Relaxed structures: Pnma SrSnO3(010) on R-3 CaSnO3(01-12)

1 cell of SrSnO3(010) on 1 of CaSnO3(01-12), with [001] along [2-1-10]; the film is strained by +4.8% and −3.8% in the plane and +0.1% along its normal. The learned potential PET-MAD placed the film on the substrate, for up to three pairs of terminations. DFT then relaxed up to 6 Å on each side of the interface, with the rest of the substrate held and the rest of the film rigid, and the same atoms of each slab alone.

The interface (10 Ca, 60 O, 20 Sn and 10 Sr atoms), relaxed in r2SCAN+rVV10:
100
Lattice="5.5036 0 0 0 5.9958 0 0 0 51.84" pbc="T T F"
O 0.618 4.533 6.573
O 1.688 1.416 6.848
Ca 2.605 3.558 6.854
Sn 0.044 0.306 7.224
O 4.342 1.908 7.649
O 3.803 5.287 7.907
Sn 2.728 0.902 8.606
Ca 5.462 3.626 8.72
O 0.954 5.937 9.035
O 2.104 2.862 9.156
O 3.431 0.979 10.543
O 4.548 3.858 10.824
Ca 5.483 0.103 11.026
Sn 2.749 2.901 11.105
O 1.628 4.468 11.801
O 1.124 1.834 11.976
Sn 0 3.411 12.663
Ca 2.752 0.2 12.796
O 3.713 2.445 12.955
O 4.838 5.351 13.214
O 0.666 3.477 14.606
O 1.79 0.387 14.865
Ca 2.752 2.633 15.023
Sn 0 5.417 15.156
O 4.379 0.999 15.843
O 3.876 4.36 16.018
Sn 2.752 5.937 16.705
Ca 0 2.726 16.838
O 0.962 4.971 16.997
O 2.086 1.881 17.256
O 3.418 0.007 18.648
O 4.542 2.913 18.907
Ca 0 5.158 19.065
Sn 2.752 1.947 19.198
O 1.628 3.524 19.885
O 1.124 0.89 20.06
Sn 5.501 2.466 20.743
Ca 2.75 5.25 20.885
O 3.717 1.494 21.016
O 4.826 4.397 21.267
O 0.625 2.546 22.711
O 1.77 5.389 22.945
Ca 2.736 1.73 23.049
Sn 5.464 4.483 23.214
O 4.356 0.084 23.814
O 3.828 3.456 24.069
Sn 2.76 5.048 24.78
Ca 5.453 1.719 24.977
O 0.868 4.133 25.141
O 2.141 1.005 25.179
O 3.744 5.301 26.61
O 4.376 2.373 26.86
Sn 2.653 1.275 27.127
Sn 5.482 4.21 27.087
O 1.486 2.867 27.548
O 1.083 5.883 27.511
O 3.086 1.014 29.097
Sr 0 1.475 29.139
O 5.021 4.111 29.094
Sr 2.591 4.467 29.127
O 1.522 2.915 30.835
O 1.077 5.916 30.854
Sn 2.679 1.191 31.123
Sn 5.42 4.2 31.115
O 4.273 2.473 31.397
O 3.826 5.471 31.422
Sr 5.359 0.935 33.135
O 2.321 1.305 33.135
Sr 2.74 3.931 33.135
O 0.274 4.303 33.135
O 4.273 2.468 34.873
O 3.828 5.468 34.873
Sn 2.674 1.19 35.158
Sn 5.425 4.187 35.158
O 1.518 2.906 35.441
O 1.079 5.905 35.445
O 3.025 1.075 37.181
Sr 5.494 1.445 37.181
O 5.073 4.071 37.181
Sr 2.605 4.441 37.181
O 1.518 2.906 38.92
O 1.077 5.904 38.92
Sn 2.674 1.189 39.205
Sn 5.425 4.186 39.204
O 4.27 2.468 39.489
O 3.828 5.465 39.486
Sr 5.357 0.911 41.2
O 2.319 1.312 41.226
Sr 2.741 3.908 41.199
O 0.276 4.312 41.226
O 4.325 2.426 42.955
O 3.775 5.423 42.955
Sn 2.669 1.204 43.251
Sn 5.431 4.202 43.251
O 1.576 2.966 43.489
O 1.021 5.965 43.491
Sr 5.408 1.525 45.096
Sr 2.694 4.521 45.097
O 2.951 1.063 45.261
O 5.149 4.059 45.261

The strained slab of Pnma SrSnO3(010) alone (30 O, 10 Sn and 10 Sr atoms), relaxed in r2SCAN+rVV10:
50
Lattice="5.5036 0 0 0 5.9958 0 0 0 32" pbc="T T F"
O 4.273 2.484 6.803
O 3.818 5.482 6.803
Sn 2.723 1.224 7.058
Sn 5.368 4.222 7.058
O 1.438 2.866 7.265
O 1.15 5.864 7.265
Sr 5.499 1.439 8.993
Sr 2.592 4.436 8.993
O 3.005 1.1 9.052
O 5.087 4.097 9.052
O 1.524 2.921 10.773
O 1.063 5.919 10.773
Sn 2.667 1.191 11.067
Sn 5.424 4.189 11.067
O 4.276 2.463 11.339
O 3.814 5.46 11.339
Sr 5.354 0.935 13.078
O 2.316 1.305 13.079
Sr 2.736 3.932 13.078
O 0.27 4.304 13.078
O 4.269 2.468 14.817
O 3.824 5.468 14.817
Sn 2.67 1.191 15.101
Sn 5.42 4.188 15.101
O 1.513 2.907 15.384
O 1.075 5.905 15.388
O 3.021 1.076 17.125
Sr 5.49 1.445 17.124
O 5.069 4.071 17.125
Sr 2.6 4.442 17.125
O 1.514 2.906 18.864
O 1.073 5.904 18.863
Sn 2.67 1.189 19.148
Sn 5.421 4.186 19.148
O 4.266 2.468 19.433
O 3.823 5.465 19.43
Sr 5.353 0.911 21.143
Sr 2.737 3.909 21.143
O 2.314 1.312 21.17
O 0.272 4.312 21.17
O 4.32 2.426 22.898
O 3.771 5.424 22.899
Sn 2.665 1.204 23.195
Sn 5.426 4.203 23.194
O 1.572 2.966 23.433
O 1.017 5.965 23.434
Sr 5.403 1.525 25.039
Sr 2.689 4.521 25.04
O 2.946 1.064 25.204
O 5.145 4.06 25.204

The interface (10 Ca, 60 O, 20 Sn and 10 Sr atoms), relaxed in r2SCAN+rVV10:
100
Lattice="5.5036 0 0 0 5.9958 0 0 0 51.84" pbc="T T F"
O 0.618 4.533 6.519
O 1.688 1.416 6.794
Ca 2.605 3.558 6.799
Sn 0.044 0.306 7.17
O 4.342 1.908 7.594
O 3.803 5.287 7.852
Sn 2.728 0.902 8.551
Ca 5.462 3.626 8.666
O 0.954 5.937 8.981
O 2.104 2.862 9.101
O 3.431 0.979 10.489
O 4.548 3.858 10.769
Ca 5.483 0.103 10.972
Sn 2.749 2.901 11.05
O 1.628 4.468 11.747
O 1.124 1.834 11.922
Sn 0 3.411 12.609
Ca 2.752 0.2 12.742
O 3.713 2.445 12.9
O 4.838 5.351 13.159
O 0.666 3.477 14.552
O 1.79 0.387 14.81
Ca 2.752 2.633 14.969
Sn 0 5.417 15.102
O 4.379 0.999 15.789
O 3.876 4.36 15.964
Sn 2.752 5.937 16.651
Ca 0 2.726 16.784
O 0.962 4.971 16.942
O 2.086 1.881 17.201
O 3.418 0.007 18.593
O 4.542 2.913 18.852
Ca 0 5.158 19.011
Sn 2.752 1.947 19.144
O 1.628 3.524 19.831
O 1.124 0.89 20.006
Sn 0 2.466 20.686
Ca 2.762 5.238 20.806
O 3.719 1.497 20.98
O 4.838 4.403 21.266
O 0.672 2.518 22.611
O 1.849 5.357 22.849
Ca 2.749 1.671 23.05
Sn 0.044 4.456 23.195
O 4.468 0.009 24.01
O 3.883 3.401 24.115
Ca 0.048 1.856 24.817
Sn 2.77 5.024 24.764
O 1.036 3.963 25.019
O 2.024 0.852 25.159
O 3.209 4.745 26.821
O 5.167 1.743 26.975
Sr 2.74 2.218 26.997
Sr 0.151 5.209 26.991
O 1.214 3.644 28.636
O 1.69 0.629 28.656
Sn 0.046 1.898 28.931
Sn 2.83 4.904 28.919
O 4.43 0.144 29.247
O 3.953 3.186 29.243
O 0.418 2.013 30.939
O 2.446 5.011 30.946
Sr 2.878 1.618 30.957
Sr 5.497 4.618 30.96
O 4.408 0.171 32.675
O 3.963 3.171 32.675
Sn 0.056 1.891 32.96
Sn 2.809 4.889 32.96
O 1.653 0.61 33.243
O 1.214 3.608 33.246
O 5.208 1.774 34.983
Sr 2.74 2.144 34.983
O 3.16 4.774 34.983
Sr 0.125 5.144 34.983
O 1.653 0.609 36.722
O 1.212 3.607 36.722
Sn 0.057 1.889 37.006
Sn 2.809 4.888 37.006
O 4.405 0.171 37.291
O 3.963 3.168 37.288
Sr 2.875 1.635 39.029
O 0.409 2.006 39.029
Sr 5.493 4.634 39.029
O 2.455 5.004 39.029
O 4.408 0.171 40.767
O 3.963 3.171 40.767
Sn 0.059 1.891 41.045
Sn 2.807 4.889 41.044
O 1.663 0.622 41.334
O 1.204 3.621 41.336
O 5.223 1.791 43.059
Sr 2.732 2.139 43.117
O 3.146 4.791 43.057
Sr 0.135 5.138 43.117
O 1.584 0.569 44.842
O 1.285 3.569 44.842
Sn 0.007 1.922 45.059
Sn 2.863 4.92 45.058
O 4.42 0.18 45.31
O 3.95 3.174 45.31

The strained slab of Pnma SrSnO3(010) alone (30 O, 10 Sn and 10 Sr atoms), relaxed in r2SCAN+rVV10:
50
Lattice="5.5036 0 0 0 5.9958 0 0 0 32" pbc="T T F"
O 5.277 1.752 6.797
O 3.089 4.751 6.797
Sr 2.834 2.224 6.963
Sr 0.029 5.222 6.963
O 1.71 0.672 8.571
O 1.152 3.67 8.571
Sn 0.061 1.906 8.804
Sn 2.802 4.904 8.804
O 4.455 0.128 9.102
O 3.911 3.126 9.101
O 0.405 2.009 10.834
O 2.457 5.006 10.834
Sr 2.875 1.61 10.856
Sr 5.491 4.607 10.856
O 4.406 0.167 12.568
O 3.962 3.167 12.568
Sn 0.054 1.887 12.853
Sn 2.807 4.885 12.853
O 1.651 0.606 13.136
O 1.212 3.604 13.139
O 5.207 1.77 14.876
Sr 2.738 2.14 14.876
O 3.158 4.77 14.877
Sr 0.124 5.14 14.876
O 1.651 0.605 16.615
O 1.21 3.603 16.615
Sn 0.055 1.885 16.899
Sn 2.807 4.884 16.899
O 4.404 0.167 17.184
O 3.961 3.164 17.181
Sr 2.873 1.631 18.922
O 0.408 2.002 18.922
Sr 5.492 4.63 18.922
O 2.454 5 18.922
O 4.406 0.167 20.66
O 3.962 3.167 20.66
Sn 0.057 1.887 20.938
Sn 2.806 4.885 20.938
O 1.661 0.619 21.228
O 1.202 3.617 21.229
O 5.221 1.787 22.952
Sr 2.73 2.135 23.01
O 3.145 4.787 22.95
Sr 0.133 5.135 23.011
O 1.582 0.565 24.735
O 1.284 3.565 24.735
Sn 0.005 1.918 24.952
Sn 2.862 4.916 24.951
O 4.418 0.176 25.203
O 3.948 3.17 25.203
